Relaxed surfaces of MgZr4C3 (R-3m)

Miller indices refer to the conventional cell with roughly a = 3.3 Å, c = 39.9 Å. A slab's termination, or an adsorbate's site, needn't be the most stable one. Unless it was free, the lattice is the bulk crystal's, which may come from another functional.

A (0001) slab (3 C, 1 Mg and 4 Zr atoms), relaxed in RPBE with the first 3 atoms held:
8
Lattice="3.3621 0 0 -1.681 2.9116 0 0 0 25.6215" pbc="T T F"
C 0 1.941 11.376
Zr 0 0 12.864
C 1.681 0.971 14.174
Mg 0 0 7.563
Zr 1.681 0.971 10.229
Zr 0 1.941 15.482
C 0 0 16.996
Zr 1.681 0.971 18.102

A (0001) slab with S added as an adsorbate (9 C, 3 Mg, 1 S and 12 Zr atoms), relaxed in RPBE with the first 15 atoms held:
25
Lattice="0 5.8233 0 -5.0431 2.9116 0 0 0 25.6215" pbc="T T F"
Mg 0 0 6.313
Mg -1.681 2.912 6.313
Mg -3.362 5.823 6.313
Zr -1.681 0.971 8.979
Zr -3.362 3.882 8.979
Zr 0 3.882 8.979
C -3.362 1.941 10.126
C 0 1.941 10.126
C -1.681 4.853 10.126
Zr 0 0 11.614
Zr -1.681 2.912 11.614
Zr -3.362 5.823 11.614
C -1.681 0.971 12.924
C -3.362 3.882 12.924
C 0 3.882 12.924
Zr -3.362 1.941 14.237
Zr 0 1.941 14.237
Zr -1.681 4.853 14.234
C -1.681 2.942 15.733
C -3.336 5.808 15.733
C -0.027 5.808 15.733
Zr -3.314 3.909 16.871
Zr -0.048 3.909 16.871
Zr -1.681 6.738 16.871
S -1.681 4.852 18.675

A (0001) slab with S added as an adsorbate (9 C, 3 Mg, 1 S and 12 Zr atoms), relaxed in RPBE with the first 15 atoms held:
25
Lattice="0 5.8233 0 -5.0431 2.9116 0 0 0 25.6215" pbc="T T F"
Mg 0 0 6.313
Mg -1.681 2.912 6.313
Mg -3.362 5.823 6.313
Zr -1.681 0.971 8.979
Zr -3.362 3.882 8.979
Zr 0 3.882 8.979
C -3.362 1.941 10.126
C 0 1.941 10.126
C -1.681 4.853 10.126
Zr 0 0 11.614
Zr -1.681 2.912 11.614
Zr -3.362 5.823 11.614
C -1.681 0.971 12.924
C -3.362 3.882 12.924
C 0 3.882 12.924
Zr -3.362 1.943 14.233
Zr -0.002 1.94 14.233
Zr -1.679 4.852 14.233
C -3.362 5.823 15.606
C -0.001 0.001 15.808
C -1.68 2.91 15.808
Zr -3.362 3.966 16.856
Zr -4.971 6.752 16.856
Zr -1.756 6.751 16.857
S -3.373 5.817 18.736
